Relaxed surfaces of YMg2La2 (I4/mmm)

Miller indices refer to the conventional cell with roughly a = 3.8 Å, c = 20.2 Å. A slab's termination, or an adsorbate's site, needn't be the most stable one. Unless it was free, the lattice is the bulk crystal's, which may come from another functional.

A (001) slab (4 La, 4 Mg and 2 Y atoms), relaxed in PBEsol:
10
Lattice="3.8339 0 0 0 3.8339 0 0 0 33.2066" pbc="T T F"
La 0 0 7.885
Mg 1.917 1.917 9.814
Y 0 0 11.571
Mg 1.917 1.917 13.389
La 0 0 15.413
La 1.917 1.917 17.794
Mg 0 0 19.818
Y 1.917 1.917 21.636
Mg 0 0 23.392
La 1.917 1.917 25.322

A (110) slab (12 La, 12 Mg and 6 Y atoms), relaxed in PBEsol:
30
Lattice="5.422 0 0 -2.711 9.9905 0 0 0 29.195" pbc="T T F"
Mg 2.711 1.832 7.752
Mg 0 8.159 7.752
Y 0 0 7.979
La 0 3.774 7.996
La 2.711 6.216 7.996
Y 2.711 0 10.413
La 2.711 3.841 10.525
La 0 6.149 10.525
Mg 0 1.789 10.628
Mg 2.711 8.202 10.628
Mg 2.711 1.765 13.178
Mg 0 8.225 13.178
Y 0 0 13.29
La 0 3.792 13.268
La 2.711 6.199 13.268
Y 2.711 0 15.905
La 2.711 3.792 15.927
La 0 6.199 15.927
Mg 0 1.765 16.017
Mg 2.711 8.225 16.017
Mg 2.711 1.789 18.568
Mg 0 8.202 18.568
La 0 3.841 18.67
La 2.711 6.149 18.67
Y 0 0 18.782
Y 2.711 0 21.216
La 2.711 3.774 21.199
La 0 6.216 21.199
Mg 0 1.832 21.443
Mg 2.711 8.159 21.443

A (105) slab (12 La, 12 Mg and 6 Y atoms), relaxed in PBEsol:
30
Lattice="3.8339 0 0 -1.917 13.8449 0 0 0 29.7695" pbc="T T F"
Mg 0 8.457 7.723
Mg 0 3.147 7.99
La 1.917 11.323 8.021
La 1.917 0.305 8.133
Y 1.917 5.824 8.175
La 1.917 8.567 10.497
Y 1.917 3.12 10.589
Mg 0 5.754 10.714
Mg 0 0.456 10.83
La 0 11.526 10.979
Mg 0 3.224 13.273
Y 1.917 0.588 13.438
La 1.917 6.01 13.408
La 0 9.025 13.663
Mg 1.917 11.832 13.726
Mg 0 0.506 16.043
La 1.917 3.313 16.106
Y 0 11.75 16.331
La 0 6.328 16.362
Mg 1.917 9.114 16.497
La 1.917 0.812 18.79
Mg 1.917 11.882 18.94
Mg 1.917 6.584 19.056
Y 0 9.218 19.18
La 0 3.77 19.272
Y 0 6.513 21.594
La 0 12.032 21.636
La 0 1.015 21.749
Mg 1.917 9.191 21.78
Mg 1.917 3.881 22.047

A (101) slab (8 La, 8 Mg and 4 Y atoms), relaxed in PBEsol with the first 8 atoms held:
20
Lattice="3.8339 0 0 -1.917 10.1728 0 0 0 29.8684" pbc="T T F"
Y 1.917 8.728 12.299
La 0 2.275 13.013
Mg 0 6.615 13.846
Mg 0 10.119 14.518
La 1.917 4.285 15.351
Y 1.917 8.005 16.064
La 0 1.553 16.778
Mg 0 5.892 17.611
La 1.917 5.805 8.018
Y 1.917 9.374 8.646
La 0 2.967 9.258
Mg 0 7.321 10.192
Mg 1.917 0.653 10.783
La 1.917 4.942 11.581
Mg 0 9.418 18.315
La 1.917 3.491 19.1
Y 1.917 7.271 19.824
La 0 0.842 20.59
Mg 0 5.084 21.417
Mg 0 8.399 22.096
